Relaxed crystal structures

(H3O)LiSO4 (Pna21), relaxed in r2SCAN:
{"group": "Pna2_1", "cell": {"a": 8.425, "b": 8.345, "c": 5.622}, "sites": [["Li", "4a", 0.1989, 0.0825, 0], ["H", "4a", 0.01, 0.1793, 0.4846], ["H", "4a", 0.0926, 0.6471, 0.923], ["H", "4a", 0.1003, 0.3388, 0.3594], ["S", "4a", 0.1891, 0.9361, 0.5024], ["O", "4a", 0.0133, 0.2995, 0.4678], ["O", "4a", 0.0221, 0.9887, 0.5301], ["O", "4a", 0.1984, 0.7753, 0.4032], ["O", "4a", 0.2319, 0.554, 0.8396], ["O", "4a", 0.2322, 0.4427, 0.2392]]}

LiAlO2 (P41212), relaxed in r2SCAN:
{"group": "P4_12_12", "cell": {"a": 5.161, "c": 6.244}, "sites": [["Li", "4a", 0.8136, 0.8136, 0], ["Al", "4a", 0.1755, 0.1755, 0], ["O", "8b", 0.3354, 0.292, 0.7714]]}

LiLuO2 (I41/amd), relaxed in r2SCAN:
{"group": "I4_1/amd", "origin": 1, "cell": {"a": 4.355, "c": 9.979}, "sites": [["Lu", "4a", 0, 0, 0], ["Li", "4b", 0, 0, 0.5], ["O", "8e", 0, 0, 0.2252]]}

Li27O13 (Fm-3m), no spin, relaxed in r2SCAN:
{"group": "Fm-3m", "cell": {"a": 13.763}, "sites": [["O", "48h", 0, 0.1676, 0.1676], ["O", "24e", 0.3339, 0, 0], ["O", "32f", 0.3334, 0.3334, 0.3334], ["Li", "32f", 0.0867, 0.0867, 0.0867], ["Li", "32f", 0.4169, 0.4169, 0.4169], ["Li", "8c", 0.25, 0.25, 0.25], ["Li", "96k", 0.0832, 0.0832, 0.2509], ["Li", "48g", 0.0833, 0.25, 0.25]]}

Li2BeO2 (I-42d), relaxed in r2SCAN:
{"group": "I-42d", "cell": {"a": 4.515, "c": 7.583}, "sites": [["Li", "8c", 0, 0, 0.3062], ["Be", "4a", 0, 0, 0], ["O", "8d", 0.1703, 0.25, 0.125]]}

Li2BeO2 (I-42d), relaxed in PBE0:
{"group": "I-42d", "cell": {"a": 4.507, "c": 7.594}, "sites": [["Li", "8c", 0, 0, 0.3051], ["Be", "4a", 0, 0, 0], ["O", "8d", 0.1698, 0.25, 0.125]]}

LiAlO2 (R-3m), relaxed in PBE0:
{"group": "R-3m", "cell": {"a": 2.793, "c": 14.165}, "sites": [["Li", "3a", 0, 0, 0], ["Al", "3b", 0, 0, 0.5], ["O", "6c", 0, 0, 0.2384]]}

Li2MgO2 (P-3m1), relaxed in r2SCAN:
{"group": "P-3m1", "cell": {"a": 3.08, "c": 5.126}, "sites": [["Mg", "1a", 0, 0, 0], ["O", "2d", "1/3", "2/3", 0.2346], ["Li", "2d", "1/3", "2/3", 0.6313]]}

Li8HfO6 (R-3), relaxed in r2SCAN:
{"group": "R-3", "cell": {"a": 5.443, "c": 15.353}, "sites": [["Hf", "3a", 0, 0, 0], ["Li", "6c", 0, 0, 0.3444], ["Li", "18f", 0.2924, -0.0227, 0.2117], ["O", "18f", 0.3053, -0.0109, 0.0813]]}

Li2CaO2 (P-3m1), relaxed in r2SCAN:
{"group": "P-3m1", "cell": {"a": 3.329, "c": 5.427}, "sites": [["Ca", "1a", 0, 0, 0], ["O", "2d", "1/3", "2/3", 0.2567], ["Li", "2d", "1/3", "2/3", 0.6159]]}

Li2Be2O3 (Cmc21), relaxed in r2SCAN:
{"group": "Cmc2_1", "cell": {"a": 9.005, "b": 5.02, "c": 4.545}, "sites": [["Be", "8b", 0.1548, 0.1389, 0.28], ["Li", "8b", 0.1184, 0.5887, 0.3725], ["O", "8b", 0.2025, 0.1396, 0.6274], ["O", "4a", 0, 0.2868, 0.1989]]}

Li2BeO2 (P21/c), relaxed in r2SCAN:
{"group": "P2_1/c", "cell": {"a": 5.035, "b": 6.387, "c": 4.832, "beta": 98.32}, "sites": [["Be", "4e", 0.1212, 0.1276, 0.1025], ["O", "4e", 0.215, 0.9087, 0.9672], ["O", "4e", 0.218, 0.3383, 0.9367], ["Li", "4e", 0.1744, 0.622, 0.0659], ["Li", "4e", 0.4439, 0.1258, 0.8024]]}

Li2BeO2 (Pna21), relaxed in r2SCAN:
{"group": "Pna2_1", "cell": {"a": 4.842, "b": 6.672, "c": 4.6}, "sites": [["Be", "4a", 0.0876, 0.128, 0], ["O", "4a", 0.4062, 0.1674, 0.8885], ["O", "4a", 0.0327, 0.0848, 0.3412], ["Li", "4a", 0.7275, 0.1929, 0.5769], ["Li", "4a", 0.1795, 0.4727, 0.0961]]}
